Relaxed crystal structures

Mg3Co2O7 (P2/c), relaxed in r2SCAN:
{"group": "P2/c", "cell": {"a": 9.127, "b": 4.996, "c": 5.137, "beta": 104.37}, "sites": [["Mg", "2e", 0, 0.2689, 0.25], ["Mg", "4g", 0.3741, 0.2762, 0.4954], ["Co", "4g", 0.1999, 0.244, 0.8515], ["O", "2e", 0, 0.877, 0.25], ["O", "4g", 0.1549, 0.4474, 0.5234], ["O", "4g", 0.2594, 0.0569, 0.1761], ["O", "4g", 0.3968, 0.3363, 0.9003]]}

Ba3Co2O7 (Ccce), relaxed in r2SCAN:
{"group": "Ccce", "origin": 2, "cell": {"a": 5.653, "b": 21.023, "c": 5.653}, "sites": [["Ba", "4a", 0, 0.25, 0.25], ["Ba", "8f", 0, 0.0662, 0.25], ["Co", "8f", 0, 0.655, 0.25], ["O", "4b", 0, 0.25, 0.75], ["O", "8f", 0, 0.5623, 0.25], ["O", "16i", 0.2208, 0.1547, 0.5292]]}

Ra3Co2O7 (P2/c), relaxed in r2SCAN:
{"group": "P2/c", "cell": {"a": 11.056, "b": 5.85, "c": 5.822, "beta": 105.24}, "sites": [["Ra", "2e", 0, 0.2594, 0.25], ["Ra", "4g", 0.3665, 0.2545, 0.434], ["Co", "4g", 0.1881, 0.2268, 0.8531], ["O", "2e", 0, 0.7611, 0.25], ["O", "4g", 0.1895, 0.5477, 0.5469], ["O", "4g", 0.1894, -0.0253, 0.1218], ["O", "4g", 0.37, 0.2383, 0.9329]]}

Ba2CoO4 (P21/c), relaxed in r2SCAN:
{"group": "P2_1/n", "cell": {"a": 5.989, "b": 7.625, "c": 10.401, "beta": 92.69}, "sites": [["Ba", "4e", 0.2605, 0.3485, 0.5805], ["Ba", "4e", 0.2689, 1.0042, 0.3089], ["Co", "4e", 0.2445, 0.7764, 0.5812], ["O", "4e", 0.2791, 0.0073, 0.5758], ["O", "4e", 0.0189, 0.7193, 0.6789], ["O", "4e", 0.5, 0.6725, 0.6378], ["O", "4e", 0.1883, 0.6832, 0.423]]}

Sr3Co2O7 (Ccce), relaxed in r2SCAN:
{"group": "Ccce", "origin": 2, "cell": {"a": 5.341, "b": 20.212, "c": 5.341}, "sites": [["Sr", "4a", 0, 0.25, 0.25], ["Sr", "8f", 0, 0.0663, 0.25], ["Co", "8f", 0, 0.6537, 0.25], ["O", "4b", 0, 0.25, 0.75], ["O", "8f", 0, 0.5574, 0.25], ["O", "16i", 0.2422, 0.1542, 0.5078]]}
